Relaxed surfaces of Li2ZnSnTe4 (I-42m)

Miller indices refer to the conventional cell with roughly a = 6.2 Å, c = 13.1 Å. A slab's termination, or an adsorbate's site, needn't be the most stable one. Unless it was free, the lattice is the bulk crystal's, which may come from another functional.

A (118) slab (14 Li, 7 Sn, 28 Te and 7 Zn atoms), relaxed in r2SCAN+rVV10 with the first 24 atoms held:
56
Lattice="8.6943 0 0 4.3471 18.5526 0 0 0 24.1689" pbc="T T F"
Sn 4.347 4.51 10.177
Zn 8.694 4.51 10.177
Te 6.593 18.422 10.171
Te 10.795 18.422 10.171
Te 4.347 7.181 10.916
Li 6.521 11.749 10.935
Li 10.868 11.749 10.935
Te 8.694 7.046 10.966
Zn 4.347 0.436 11.693
Sn 8.694 0.436 11.693
Te 6.448 14.348 11.687
Te 10.94 14.348 11.687
Te 8.694 3.107 12.432
Te 4.347 2.971 12.482
Li 2.174 7.675 12.451
Li 6.521 7.675 12.451
Te 6.593 10.274 13.202
Te 10.795 10.274 13.202
Zn 4.347 14.914 13.209
Sn 8.694 14.914 13.209
Te 8.694 17.585 13.947
Li 2.174 3.601 13.966
Li 6.521 3.601 13.966
Te 4.347 17.45 13.998
Sn 4.347 10.703 6.667
Te 2.396 8.393 6.897
Te 6.299 8.393 6.897
Te 8.694 15.662 7.561
Te 4.347 14.122 8.088
Zn 8.694 13.339 8.208
Li 2.144 1.768 8.402
Li 6.551 1.768 8.402
Te 2.124 4.352 8.5
Te 6.57 4.352 8.5
Zn 4.347 7.838 8.47
Sn 8.694 8.544 8.544
Li 6.501 15.623 9.228
Li 10.887 15.623 9.228
Te 4.347 11.666 9.36
Te 8.694 11.205 9.521
Sn 4.347 10.98 14.583
Zn 8.694 10.938 14.716
Te 2.151 6.298 14.803
Te 6.543 6.298 14.803
Li 2.11 0.022 15.207
Li 6.585 0.022 15.207
Te 4.347 13.532 15.534
Zn 4.347 7.36 15.618
Te 8.694 13.45 15.556
Te 1.369 2.338 16.368
Te 7.325 2.338 16.368
Sn 8.694 6.88 16.733
Li 6.573 11.614 16.719
Li 10.815 11.614 16.719
Te 4.347 9.63 16.979
Te 8.694 9.826 17.06
